Relaxed point defects in Sr3Sc2Zn2As2O5 (I4/mmm)

Each is one defect in a periodic cell, named by the atoms that it adds and removes. Nearby atoms may have rearranged, and its site needn't be the most stable one. Unless it was free, the lattice is the bulk crystal's, which may come from another functional.

Sc in place of one O atom (As18O44Sc19Sr27Zn18, charge -1), loosely relaxed in r2SCAN:
126
Lattice="12.3471 0 0 0 12.3471 0 6.1735 6.1735 13.6339" pbc="T T T"
O 8.322 0.188 0.023
O 12.236 11.828 0.008
O 4.204 12.18 0.006
O 10.297 4.059 1.367
Sc 12.538 4.286 1.736
Sc 4.204 4.158 1.923
Sc 8.151 4.154 1.853
Sc 12.371 12.249 1.92
Sc 8.247 8.239 1.954
Sc 4.168 8.26 1.999
Sc 12.381 8.258 1.952
Sc 4.174 12.324 1.969
Sc 8.29 12.387 1.99
O 4.163 2.064 2.071
O 2.147 4.094 2.112
O 2.047 12.402 2.147
O 4.145 6.2 2.237
O 8.278 6.151 2.201
O 12.334 6.228 2.244
O 2.094 8.241 2.202
O 10.304 8.242 2.164
O 8.339 10.347 2.21
O 6.216 8.254 2.336
O 4.142 10.306 2.339
O 6.252 12.408 2.265
Sc 10.531 2.372 2.365
O 6.197 4.099 2.385
O 12.328 10.274 2.408
O 8.422 2.137 2.468
O 10.371 12.582 2.572
Sr 2.128 2.079 3.721
Sr 2.056 6.137 3.742
Sr 10.318 6.168 3.749
Sr 6.186 2.074 3.791
Sr 6.205 6.174 3.783
Sr 10.307 10.244 3.813
Sr 2.067 10.275 3.782
Sr 6.216 10.299 3.759
As 11.899 3.571 4.303
Sr 9.929 13.964 4.833
As 4.101 4.127 5.347
As 4.114 8.211 5.338
As 8.196 4.104 5.413
As 8.278 8.129 5.37
As 12.369 8.114 5.382
As 12.375 12.25 5.436
As 4.049 12.374 5.356
As 8.015 12.107 5.606
Zn 12.577 14.743 6.525
Zn 10.544 4.307 6.563
Zn 14.268 4.143 6.782
Zn 12.376 5.88 6.759
Zn 6.177 8.192 6.836
Zn 4.088 10.271 6.827
Zn 6.135 4.156 6.864
Zn 4.083 6.154 6.889
Zn 10.348 8.092 6.913
Zn 14.401 8.174 6.885
Zn 12.391 10.187 6.87
Zn 14.364 12.397 6.932
Zn 4.028 14.462 6.887
Zn 8.286 6.103 6.957
Zn 8.225 10.082 6.987
Zn 5.996 12.33 6.983
Zn 10.377 12.176 7.073
Zn 8.073 14.482 7.067
As 10.347 14.462 8.147
As 6.162 6.199 8.395
As 14.453 6.207 8.444
As 6.123 10.234 8.425
As 10.307 10.17 8.445
As 14.444 10.277 8.385
As 6.069 14.435 8.434
As 14.461 14.375 8.499
As 10.216 6.236 8.567
Sr 12.375 8.194 9.849
Sr 16.479 8.23 9.795
Sr 8.272 12.384 9.821
Sr 12.36 12.394 9.814
Sr 12.359 16.48 9.767
Sr 16.428 12.342 9.929
Sr 8.257 16.482 9.857
Sr 16.443 16.488 9.877
Sr 8.203 8.207 9.979
O 12.334 10.294 11.177
O 6.185 12.405 11.186
O 8.29 10.323 11.28
O 12.359 14.451 11.329
O 6.179 16.453 11.251
O 10.314 16.469 11.347
O 16.481 6.216 11.416
O 14.439 8.255 11.376
O 10.323 12.395 11.384
O 8.276 14.424 11.425
O 12.374 6.19 11.464
O 14.349 12.353 11.475
O 14.421 16.485 11.495
O 8.229 6.158 11.603
Sc 10.31 6.157 11.629
Sc 14.423 6.18 11.641
O 6.164 8.249 11.555
Sc 10.335 10.323 11.578
Sc 14.326 10.31 11.62
O 16.463 10.336 11.584
Sc 6.259 10.377 11.589
Sc 6.209 14.421 11.587
Sc 10.336 14.446 11.622
Sc 14.402 14.411 11.629
O 16.471 14.411 11.568
Sc 6.177 6.113 11.708
O 10.297 8.242 11.654
Sr 16.434 8.275 13.049
Sr 12.295 8.175 13.501
O 6.524 10.866 13.466
Sr 8.45 12.45 13.535
Sr 12.38 12.401 13.505
Sr 16.647 12.356 13.543
Sr 16.485 16.29 13.509
Sr 12.375 16.442 13.48
Sr 8.28 16.481 13.541
Sr 8.469 8.242 13.615
O 13.908 10.204 13.57
O 10.418 10.456 13.581
O 6.217 14.481 13.598
O 10.413 14.472 13.627
O 14.242 14.453 13.626

Sc in place of one O atom (As18O44Sc19Sr27Zn18, charge -3), loosely relaxed in r2SCAN:
126
Lattice="12.3471 0 0 0 12.3471 0 6.1735 6.1735 13.6339" pbc="T T T"
O 7.864 0.057 0.009
O 7.861 4.006 0.013
O 8.126 8.284 0.029
Sr 10.477 10.349 0
O 10.348 3.914 1.59
O 10.38 12.618 1.575
Sc 12.489 4.293 1.781
Sc 12.506 12.235 1.825
Sc 4.215 4.148 1.921
Sc 8.23 4.072 1.946
Sc 12.341 8.21 1.922
Sc 4.208 12.312 1.947
Sc 8.239 12.39 1.937
O 4.161 2.065 2.049
Sc 4.199 8.228 1.985
Sc 8.262 8.262 1.995
O 2.14 4.199 2.13
O 2.081 8.23 2.095
O 2.157 12.358 2.118
O 8.321 6.121 2.181
O 12.268 10.252 2.181
O 4.178 6.194 2.286
O 10.287 8.252 2.322
O 4.143 10.275 2.282
O 8.366 10.378 2.256
O 6.227 4.055 2.418
O 12.256 6.22 2.357
O 6.238 8.255 2.37
O 6.229 12.41 2.388
Sc 10.733 2.084 2.559
O 8.511 2.055 2.678
Sr 2.136 2.128 3.623
Sr 2.021 10.293 3.729
Sr 2.037 6.164 3.778
Sr 6.2 6.176 3.793
Sr 10.244 6.263 3.818
Sr 6.181 10.309 3.804
Sr 6.124 2.048 3.86
Sr 10.326 10.258 3.872
As 12.075 12.803 4.441
As 11.922 3.861 4.651
Sr 9.597 14.288 5.017
As 3.831 12.329 5.346
As 3.986 4.162 5.382
As 4.08 8.238 5.392
As 8.252 8.262 5.398
As 8.028 4.287 5.531
As 12.441 8.245 5.458
As 7.905 12.129 5.618
Zn 13.741 12.393 6.391
Zn 12.431 14.714 6.55
Zn 12.431 5.878 6.608
Zn 10.799 12.142 6.748
Zn 10.293 4.263 6.799
Zn 3.943 14.4 6.782
Zn 6.004 4.14 6.943
Zn 10.378 8.246 6.887
Zn 6.144 8.272 6.873
Zn 3.96 10.309 6.919
Zn 5.846 12.277 6.909
Zn 14.263 4.344 6.979
Zn 4.108 6.197 6.951
Zn 8.227 6.288 6.952
Zn 8.277 10.219 7.029
Zn 12.559 10.351 7.046
Zn 14.419 8.166 7.07
Zn 7.95 14.276 7.152
As 10.372 14.395 8.158
As 14.318 14.393 8.214
As 10.365 6.203 8.352
As 6.123 10.245 8.449
As 5.955 14.405 8.431
As 6.185 6.224 8.455
As 10.321 10.168 8.504
As 14.544 10.166 8.635
As 14.634 6.245 8.671
Sr 12.423 8.197 9.822
Sr 8.296 12.341 9.799
Sr 12.407 12.333 9.766
Sr 8.285 16.422 9.81
Sr 12.403 16.463 9.753
Sr 8.257 8.241 9.91
Sr 16.564 8.236 9.943
Sr 16.412 12.329 9.889
Sr 16.448 16.453 9.926
O 6.191 12.373 11.128
O 6.213 16.409 11.249
O 8.316 6.163 11.278
O 12.375 6.176 11.316
O 12.377 10.236 11.299
O 10.355 12.356 11.342
O 12.395 14.407 11.331
O 10.333 16.426 11.342
O 8.299 10.325 11.36
O 16.445 14.383 11.389
O 14.491 8.209 11.548
O 14.382 12.334 11.538
O 8.283 14.381 11.468
O 14.389 16.456 11.477
Sc 6.277 6.085 11.604
Sc 10.355 6.117 11.571
O 6.239 8.236 11.634
Sc 10.35 10.293 11.581
Sc 6.27 10.39 11.645
Sc 6.188 14.369 11.582
Sc 10.374 14.388 11.598
O 16.532 6.105 11.742
Sc 14.424 6.161 11.655
O 10.308 8.206 11.658
Sc 14.399 10.263 11.65
O 16.505 10.327 11.689
Sc 14.423 14.404 11.685
Sr 16.512 8.229 13.215
Sr 12.302 8.225 13.408
Sr 8.368 7.957 13.506
O 6.432 10.948 13.526
Sr 12.449 12.314 13.474
Sr 12.446 16.46 13.452
O 6.609 18.128 13.511
O 10.499 10.526 13.588
Sr 16.55 12.28 13.589
Sr 8.498 12.358 13.555
O 10.443 14.403 13.612
O 18.37 14.366 13.58
Sr 8.432 16.37 13.575
O 10.371 18.321 13.587

Sc in place of one O atom (As18O44Sc19Sr27Zn18, charge +2, atomic moments summing to 0.7 μB), loosely relaxed in r2SCAN:
126
Lattice="12.3471 0 0 0 12.3471 0 6.1735 6.1735 13.6339" pbc="T T T"
Sc 8.198 4.128 1.931
Sc 12.456 4.297 1.9
Sc 12.455 12.168 1.9
Sc 8.198 12.335 1.931
Sc 4.137 4.095 1.969
Sc 4.158 8.234 1.973
Sc 8.232 8.233 1.954
Sc 12.376 8.232 1.971
Sc 4.138 12.366 1.969
Sc 10.382 2.059 2.059
O 10.352 4.097 2.139
O 10.352 12.366 2.139
O 8.234 6.146 2.175
O 4.153 6.16 2.19
O 2.095 8.232 2.172
O 10.289 8.231 2.17
O 4.153 10.305 2.199
O 8.235 10.319 2.182
O 4.109 2.057 2.274
O 2.067 4.089 2.287
O 6.199 4.062 2.261
O 6.197 8.23 2.319
O 2.067 12.375 2.282
O 6.199 12.401 2.262
O 12.363 6.221 2.401
O 12.362 10.243 2.398
O 8.414 2.058 2.534
Sr 6.184 6.166 3.739
Sr 10.282 6.176 3.727
Sr 6.185 10.298 3.74
Sr 10.282 10.288 3.727
Sr 2.069 2.057 3.772
Sr 6.182 2.058 3.777
Sr 2.112 6.2 3.758
Sr 2.111 10.265 3.758
Sr 10.209 14.408 4.813
As 4.122 4.118 5.315
As 4.128 8.233 5.31
As 8.257 8.231 5.305
As 12.357 8.232 5.327
As 4.124 12.347 5.319
As 12.368 4.133 5.381
As 8.187 4.183 5.426
As 8.188 12.281 5.428
As 12.369 12.336 5.383
Zn 4.128 6.177 6.813
Zn 12.364 6.203 6.849
Zn 6.189 8.232 6.799
Zn 10.301 8.234 6.813
Zn 14.415 8.234 6.818
Zn 4.127 10.29 6.814
Zn 12.366 10.262 6.848
Zn 4.112 14.404 6.81
Zn 6.121 4.138 6.886
Zn 14.438 4.132 6.85
Zn 10.298 4.25 6.948
Zn 8.226 6.233 6.883
Zn 8.227 10.232 6.88
Zn 10.3 12.213 6.947
Zn 6.125 12.325 6.887
Zn 14.436 12.332 6.855
Zn 12.468 14.41 6.936
Zn 8.095 14.407 6.965
As 14.427 6.17 8.346
As 10.281 14.405 8.31
As 6.169 6.198 8.364
As 10.293 6.234 8.402
As 10.293 10.231 8.401
As 6.169 10.262 8.364
As 14.425 10.29 8.352
As 6.105 14.404 8.394
As 14.47 14.406 8.39
Sr 16.475 8.233 9.673
Sr 12.358 8.231 9.842
Sr 8.219 8.231 9.903
Sr 12.352 12.341 9.876
Sr 16.45 12.335 9.891
Sr 8.255 12.355 9.873
Sr 8.254 16.455 9.87
Sr 12.352 16.468 9.873
Sr 16.45 16.474 9.889
O 12.342 6.2 11.345
O 14.45 8.23 11.252
O 12.343 10.261 11.348
O 6.171 12.377 11.26
O 12.358 14.405 11.283
O 6.172 16.431 11.262
O 8.25 6.157 11.363
O 16.476 6.165 11.428
O 10.275 8.231 11.441
O 8.25 10.306 11.36
O 16.477 10.296 11.43
O 10.302 12.348 11.44
O 14.398 12.341 11.441
O 10.302 16.461 11.433
O 14.396 16.467 11.436
O 6.187 8.231 11.51
O 8.265 14.406 11.484
O 16.454 14.406 11.535
Sc 6.227 6.109 11.635
Sc 10.305 6.169 11.62
Sc 14.364 6.153 11.603
Sc 10.305 10.293 11.623
Sc 14.365 10.307 11.607
Sc 6.228 10.353 11.639
Sc 6.199 14.404 11.613
Sc 10.341 14.406 11.627
Sc 14.384 14.405 11.647
Sr 16.38 8.228 12.795
Sr 8.426 8.227 13.533
Sr 12.325 8.231 13.49
Sr 8.362 12.399 13.519
Sr 16.565 12.416 13.506
Sr 8.355 16.409 13.512
Sr 16.566 16.393 13.501
O 10.264 6.229 13.618
O 14.281 6.351 13.596
O 14.286 10.101 13.597
O 10.256 10.228 13.619
O 6.312 10.738 13.593
Sr 12.359 12.424 13.627
O 10.46 14.41 13.62
O 14.2 14.409 13.623
O 18.507 14.406 13.616
Sr 12.36 16.397 13.62
O 6.308 18.077 13.591

Sc in place of one O atom (As18O44Sc19Sr27Zn18, charge +4, atomic moments summing to 0.6 μB), loosely relaxed in r2SCAN:
126
Lattice="12.3471 0 0 0 12.3471 0 6.1735 6.1735 13.6339" pbc="T T T"
Sr 5.928 2.058 0.043
O 12.075 8.231 0.029
O 0.412 0.413 0.191
O 0.412 3.705 0.191
Sc 11.672 2.059 0.794
O 10.553 3.551 1.832
O 10.551 12.912 1.83
Sc 8.154 4.119 1.933
Sc 4.141 8.232 1.946
Sc 8.305 8.232 1.939
Sc 8.154 12.344 1.932
Sc 4.139 4.163 2.005
Sc 12.323 8.232 1.97
Sc 4.137 12.301 2.004
O 4.18 2.059 2.078
O 6.246 8.231 2.135
O 8.12 2.058 2.154
Sc 12.516 4.312 2.173
O 8.413 6.124 2.166
O 4.145 6.198 2.231
O 2.053 8.233 2.158
O 4.145 10.266 2.229
O 8.411 10.34 2.168
Sc 12.514 12.152 2.171
O 6.189 4.179 2.293
O 12.296 6.193 2.283
O 12.294 10.271 2.278
O 6.189 12.283 2.291
O 10.306 8.231 2.41
O 2.12 4.107 2.478
O 2.118 12.356 2.477
Sr 6.172 2.057 3.747
Sr 6.213 6.217 3.739
Sr 6.213 10.247 3.739
Sr 10.136 2.058 3.836
Sr 2.151 6.269 3.811
Sr 2.15 10.197 3.811
Sr 2.256 2.058 3.899
Sr 10.267 6.274 3.86
Sr 10.268 10.19 3.861
As 12.335 4.104 5.223
As 12.335 12.366 5.224
As 4.171 4.128 5.32
As 8.236 4.124 5.274
As 4.16 8.233 5.331
As 8.219 8.233 5.335
As 12.384 8.236 5.349
As 4.169 12.336 5.319
As 8.238 12.333 5.279
Zn 6.19 4.125 6.834
Zn 10.28 4.109 6.788
Zn 14.436 4.119 6.789
Zn 4.143 6.18 6.846
Zn 8.22 6.167 6.836
Zn 12.351 6.166 6.824
Zn 10.285 8.231 6.846
Zn 4.141 10.282 6.845
Zn 8.216 10.295 6.845
Zn 12.354 10.303 6.827
Zn 6.186 12.337 6.837
Zn 14.436 12.341 6.787
Zn 10.282 12.353 6.794
Zn 8.211 14.401 6.809
Zn 12.335 14.409 6.771
Zn 6.185 8.234 6.867
Zn 14.439 8.231 6.869
Zn 4.155 14.405 6.854
As 10.276 6.153 8.315
As 14.418 6.15 8.333
As 10.274 10.308 8.321
As 14.418 10.315 8.334
As 10.27 14.406 8.306
As 14.394 14.402 8.281
As 6.174 6.168 8.365
As 6.169 10.297 8.372
As 6.198 14.406 8.362
Sr 12.3 8.232 9.835
Sr 12.322 12.389 9.819
Sr 12.323 16.422 9.818
Sr 8.21 8.232 9.893
Sr 8.182 12.33 9.917
Sr 16.501 12.322 9.912
Sr 8.183 16.481 9.917
Sr 16.503 16.491 9.913
Sr 16.475 8.23 9.966
O 12.3 6.103 11.232
O 12.301 10.361 11.231
O 14.292 8.231 11.31
O 16.468 14.407 11.309
O 8.231 6.186 11.402
O 6.176 8.232 11.389
O 8.231 10.28 11.406
O 10.234 12.367 11.414
O 14.429 12.36 11.377
O 12.352 14.406 11.406
O 10.233 16.444 11.415
O 14.429 16.451 11.374
O 10.321 8.232 11.532
O 8.199 14.406 11.539
Sc 10.297 6.139 11.6
Sc 14.297 6.108 11.552
Sc 10.298 10.325 11.6
Sc 14.297 10.355 11.552
O 6.154 12.297 11.622
Sc 10.307 14.406 11.604
Sc 14.401 14.406 11.595
O 6.156 16.513 11.626
O 16.435 6.231 11.673
O 16.435 10.232 11.673
Sc 6.144 14.404 11.708
Sc 6.202 6.236 11.819
Sc 6.201 10.228 11.818
Sr 15.435 8.232 13.377
Sr 8.61 8.232 13.487
Sr 8.398 12.429 13.471
Sr 16.375 12.454 13.485
Sr 8.396 16.374 13.474
Sr 16.379 16.356 13.484
O 14.083 6.192 13.578
O 14.085 10.271 13.578
O 10.332 10.368 13.626
Sr 12.29 12.337 13.606
O 10.294 14.404 13.6
O 14.607 14.406 13.591
Sr 12.288 16.475 13.61
O 10.333 18.445 13.626

Sc in place of one O atom (As18O44Sc19Sr27Zn18, charge -2, atomic moments summing to 0.6 μB), loosely relaxed in r2SCAN:
126
Lattice="12.3471 0 0 0 12.3471 0 6.1735 6.1735 13.6339" pbc="T T T"
O 7.866 0.049 0.003
O 7.843 3.983 0.016
O 8.135 8.318 0.034
O 10.344 3.898 1.574
O 10.362 12.606 1.567
Sc 12.491 4.282 1.789
Sc 12.482 12.231 1.821
Sc 4.198 4.14 1.924
Sc 8.219 4.069 1.944
Sc 12.336 8.211 1.919
Sc 4.176 12.315 1.935
Sc 8.226 12.386 1.932
Sc 4.184 8.229 1.979
Sc 8.257 8.261 1.997
O 4.136 2.062 2.065
O 2.133 4.196 2.148
O 2.071 8.23 2.096
O 8.315 6.117 2.162
O 12.253 10.255 2.18
O 2.128 12.364 2.166
O 4.17 6.192 2.269
O 12.246 6.216 2.338
O 6.228 8.246 2.348
O 10.282 8.248 2.326
O 4.133 10.278 2.277
O 8.345 10.377 2.271
O 6.205 12.41 2.345
O 6.219 4.06 2.408
Sc 10.693 2.095 2.539
O 8.503 2.051 2.681
Sr 2.11 2.112 3.635
Sr 2.017 10.294 3.719
Sr 6.098 2.048 3.833
Sr 2.032 6.164 3.77
Sr 6.188 6.174 3.785
Sr 10.243 6.26 3.809
Sr 6.16 10.304 3.774
Sr 10.304 10.233 3.85
As 12.04 12.72 4.523
As 11.915 3.848 4.624
Sr 9.608 14.296 5.02
As 3.986 4.158 5.377
As 4.082 8.233 5.382
As 8.244 8.266 5.385
As 12.444 8.259 5.447
As 3.806 12.324 5.375
As 8.023 4.277 5.525
As 7.811 12.185 5.561
Zn 12.468 14.766 6.547
Zn 13.826 12.406 6.552
Zn 12.456 5.918 6.653
Zn 10.33 4.274 6.764
Zn 3.95 14.413 6.788
Zn 6.005 4.132 6.939
Zn 4.118 6.196 6.948
Zn 8.227 6.281 6.944
Zn 10.371 8.246 6.872
Zn 6.15 8.271 6.867
Zn 3.991 10.283 6.917
Zn 11.158 12.245 6.851
Zn 5.817 12.281 6.941
Zn 14.28 4.36 6.966
Zn 8.274 10.281 6.963
Zn 14.439 8.157 7.054
Zn 12.625 10.29 7.079
Zn 7.937 14.242 7.162
As 10.355 14.356 8.149
As 14.328 14.419 8.241
As 10.367 6.195 8.346
As 6.191 6.218 8.448
As 6.148 10.248 8.444
As 10.332 10.237 8.401
As 5.958 14.408 8.454
As 14.573 10.16 8.636
As 14.629 6.248 8.66
Sr 12.417 8.199 9.832
Sr 8.3 12.34 9.818
Sr 12.428 12.332 9.828
Sr 8.282 16.419 9.81
Sr 12.403 16.461 9.772
Sr 8.272 8.249 9.896
Sr 16.568 8.229 9.946
Sr 16.414 12.327 9.914
Sr 16.45 16.461 9.937
O 6.192 12.37 11.146
O 8.313 6.167 11.249
O 12.37 6.174 11.32
O 12.378 10.234 11.286
O 8.308 10.319 11.334
O 10.353 12.356 11.347
O 12.396 14.409 11.336
O 6.223 16.413 11.271
O 10.328 16.424 11.325
O 16.446 14.39 11.397
O 14.492 8.206 11.538
O 8.283 14.383 11.476
O 14.392 16.457 11.467
Sc 6.28 6.089 11.601
Sc 10.346 6.117 11.561
O 6.243 8.234 11.619
O 10.315 8.211 11.6
Sc 10.355 10.298 11.592
Sc 6.276 10.379 11.641
O 14.39 12.332 11.563
Sc 6.188 14.369 11.586
Sc 10.375 14.386 11.605
O 16.533 6.104 11.725
Sc 14.417 6.159 11.654
Sc 14.397 10.256 11.669
O 16.507 10.32 11.683
Sc 14.423 14.408 11.696
Sr 16.511 8.212 13.207
Sr 12.293 8.209 13.414
Sr 8.348 7.955 13.49
O 6.449 10.908 13.526
Sr 12.453 12.316 13.537
Sr 8.401 16.35 13.545
Sr 12.434 16.462 13.47
O 6.631 18.178 13.517
O 10.491 10.507 13.589
Sr 16.568 12.274 13.588
Sr 8.491 12.355 13.56
O 10.433 14.412 13.611
O 18.369 14.374 13.58
Sr 16.617 16.502 13.619
O 10.321 18.345 13.575

Sc in place of one As atom (As17O45Sc19Sr27Zn18, charge +2), loosely relaxed in r2SCAN:
126
Lattice="12.3471 0 0 0 12.3471 0 6.1735 6.1735 13.6339" pbc="T T T"
O 11.929 12.093 0.041
O 8.61 0.06 0.069
O 0.055 8.693 0.088
Sc 12.356 4.138 1.948
Sc 4.155 4.151 1.92
Sc 8.241 4.16 1.925
Sc 4.167 8.239 1.928
Sc 8.205 8.197 1.899
Sc 4.157 12.351 1.94
Sc 12.379 12.392 1.886
Sc 12.388 8.289 2.023
Sc 8.294 12.387 2.027
O 4.156 2.071 2.125
O 2.076 4.144 2.139
O 12.409 6.269 2.075
O 8.299 10.309 2.146
O 2.054 12.348 2.121
O 6.279 12.401 2.125
O 12.354 2.048 2.232
O 8.356 2.088 2.232
O 6.201 4.123 2.173
O 10.312 4.232 2.207
O 4.121 6.201 2.17
O 10.314 8.283 2.164
O 2.088 8.36 2.237
O 4.229 10.311 2.22
O 8.251 6.195 2.277
O 6.199 8.252 2.27
O 12.405 10.613 3.147
O 10.576 12.401 3.133
Sr 2.148 2.138 3.658
Sr 6.212 2.088 3.69
Sr 2.086 6.209 3.683
Sr 6.187 6.184 3.722
Sr 10.292 6.212 3.72
Sr 6.218 10.293 3.72
Sr 10.225 2.344 3.793
Sr 2.339 10.234 3.796
Sr 10 10 3.853
Sc 11.953 11.987 4.576
As 4.131 4.131 5.283
As 8.214 4.135 5.336
As 12.377 4.142 5.262
As 4.137 8.215 5.335
As 12.298 8.196 5.34
As 8.197 12.299 5.345
As 4.136 12.385 5.259
As 8.182 8.185 5.409
Zn 14.261 12.489 6.567
Zn 12.485 14.271 6.574
Zn 6.16 4.104 6.828
Zn 10.328 4.074 6.811
Zn 14.406 4.131 6.808
Zn 4.102 6.162 6.826
Zn 12.346 6.166 6.837
Zn 14.373 8.249 6.805
Zn 4.07 10.336 6.807
Zn 12.058 10.278 6.836
Zn 10.269 12.059 6.848
Zn 6.165 12.35 6.836
Zn 4.13 14.407 6.811
Zn 8.247 14.376 6.812
Zn 8.211 6.128 6.883
Zn 10.247 8.142 6.932
Zn 6.126 8.214 6.885
Zn 8.143 10.249 6.934
As 14.273 10.385 8.165
As 10.382 14.276 8.17
As 14.39 6.189 8.331
As 6.188 14.392 8.337
As 14.436 14.437 8.297
As 10.286 6.089 8.394
As 6.159 6.159 8.362
As 6.085 10.295 8.391
As 10.139 10.138 8.525
Sr 12.334 12.338 9.812
Sr 12.365 8.197 9.915
Sr 16.435 8.216 9.86
Sr 8.191 12.372 9.924
Sr 16.462 12.385 9.898
Sr 8.208 16.439 9.88
Sr 12.379 16.458 9.886
Sr 16.452 16.452 9.854
Sr 8.157 8.155 9.977
O 16.444 6.164 11.26
O 14.38 12.342 11.288
O 12.342 14.383 11.301
O 10.295 16.448 11.341
O 6.149 16.459 11.275
O 14.427 8.243 11.435
O 12.341 10.276 11.404
O 16.448 10.301 11.358
O 10.265 12.343 11.409
O 8.235 14.434 11.445
O 12.381 6.183 11.514
O 6.123 8.197 11.521
O 10.27 8.2 11.506
O 8.2 10.27 11.493
O 16.462 14.409 11.507
O 14.405 16.457 11.51
O 8.194 6.136 11.582
Sc 10.296 6.138 11.636
Sc 6.141 10.287 11.642
Sc 10.285 10.285 11.573
Sc 14.394 10.312 11.605
O 6.187 12.383 11.582
Sc 10.312 14.394 11.607
Sc 14.378 14.373 11.604
Sc 6.102 6.114 11.695
Sc 14.447 6.178 11.713
Sc 6.177 14.462 11.746
Sr 16.42 8.316 13.447
Sr 8.359 8.347 13.524
Sr 12.365 12.33 13.504
Sr 8.39 16.399 13.488
Sr 16.33 16.353 13.451
Sr 12.216 8.224 13.557
O 10.288 10.292 13.581
O 18.456 10.275 13.624
O 14.482 10.427 13.589
Sr 8.231 12.192 13.565
Sr 16.458 12.269 13.606
O 14.285 14.267 13.584
O 10.399 14.524 13.591
Sr 12.296 16.456 13.612
O 10.368 18.424 13.617

Sc in place of one As atom (As17O45Sc19Sr27Zn18, charge +4), loosely relaxed in r2SCAN:
126
Lattice="12.3471 0 0 0 12.3471 0 6.1735 6.1735 13.6339" pbc="T T T"
O 8.29 0.012 -0.001
O 0.08 3.54 0.093
O 0.077 8.892 0.113
O 2.111 12.315 1.479
Sc 12.532 12.296 1.722
Sc 4.121 4.112 1.926
Sc 8.221 4.163 1.895
Sc 12.396 4.221 1.923
O 12.434 6.22 1.869
Sc 4.148 8.221 1.926
Sc 8.186 8.155 1.882
Sc 4.215 12.359 1.868
Sc 12.39 8.256 1.96
Sc 8.285 12.352 2.016
O 8.282 2.086 2.119
O 6.176 4.118 2.143
O 8.236 10.248 2.069
O 4.13 2.044 2.216
O 10.36 4.111 2.197
O 4.057 6.166 2.195
O 6.174 8.196 2.227
O 10.323 8.219 2.156
O 4.167 10.305 2.173
O 2.03 4.038 2.321
O 8.268 6.16 2.321
O 2.057 8.317 2.286
O 6.262 12.352 2.309
O 10.246 12.305 2.941
O 12.396 10.755 3.087
O 12.461 13.683 3.251
Sr 6.193 2.083 3.698
Sr 2.101 6.189 3.721
Sr 6.161 6.157 3.715
Sr 10.274 6.177 3.717
Sr 6.183 10.267 3.703
Sr 10.081 2.331 3.79
Sr 9.986 9.955 3.763
Sr 2.287 10.18 3.822
Sr 2.263 2.183 3.87
Sc 11.731 12.225 4.311
As 4.157 4.146 5.334
As 8.192 4.135 5.347
As 12.331 4.097 5.313
As 4.135 8.214 5.335
As 12.31 8.274 5.314
As 4.045 12.349 5.298
As 8.17 8.188 5.362
As 8.275 12.341 5.352
Zn 10.266 4.147 6.842
Zn 14.406 4.137 6.806
Zn 10.25 8.199 6.849
Zn 14.397 8.211 6.81
Zn 4.128 10.304 6.823
Zn 12.316 10.356 6.841
Zn 14.253 12.33 6.775
Zn 12.298 14.335 6.829
Zn 4.132 14.402 6.818
Zn 6.166 4.142 6.868
Zn 4.12 6.177 6.852
Zn 8.198 6.16 6.871
Zn 12.326 6.182 6.868
Zn 6.143 8.211 6.869
Zn 8.183 10.27 6.852
Zn 6.183 12.354 6.893
Zn 10.283 12.356 6.933
Zn 8.187 14.422 6.854
As 14.391 6.171 8.327
As 10.275 10.29 8.342
As 14.384 10.298 8.292
As 10.267 14.413 8.347
As 14.38 14.383 8.268
As 6.173 6.176 8.377
As 10.262 6.175 8.37
As 6.148 10.313 8.363
As 6.149 14.395 8.363
Sr 16.473 8.245 9.848
Sr 8.191 8.209 9.915
Sr 12.353 8.246 9.877
Sr 12.33 12.341 9.853
Sr 16.526 12.358 9.945
Sr 8.196 16.497 9.931
Sr 12.354 16.46 9.877
Sr 16.462 16.451 9.854
Sr 8.173 12.363 9.964
O 16.417 6.175 11.219
O 14.431 12.348 11.249
O 12.392 6.186 11.259
O 6.137 8.207 11.311
O 12.343 14.37 11.325
O 6.128 16.499 11.288
O 10.278 8.236 11.387
O 8.212 10.272 11.388
O 12.342 10.325 11.416
O 10.25 12.349 11.4
O 8.219 14.443 11.439
O 10.294 16.471 11.418
O 14.411 8.262 11.468
O 16.489 10.306 11.475
O 16.478 14.402 11.529
O 14.401 16.441 11.493
Sc 10.365 6.183 11.619
Sc 14.415 6.183 11.602
Sc 10.291 10.291 11.596
Sc 14.4 10.33 11.584
Sc 10.317 14.408 11.594
Sc 14.376 14.369 11.591
Sc 6.097 6.179 11.677
O 8.226 6.177 11.677
Sc 6.194 10.228 11.777
O 6.201 12.363 11.823
Sc 6.192 14.503 11.805
Sr 16.336 8.297 13.385
Sr 16.318 16.435 13.396
Sr 8.473 8.255 13.466
Sr 12.328 12.316 13.509
Sr 8.415 12.372 13.518
Sr 16.339 12.371 13.498
Sr 8.526 16.421 13.482
O 10.75 6.207 13.57
O 17.855 6.208 13.622
Sr 12.467 8.199 13.575
O 10.186 10.315 13.591
O 14.418 10.473 13.573
O 14.326 14.169 13.568
O 10.256 14.352 13.59
Sr 12.476 16.562 13.613
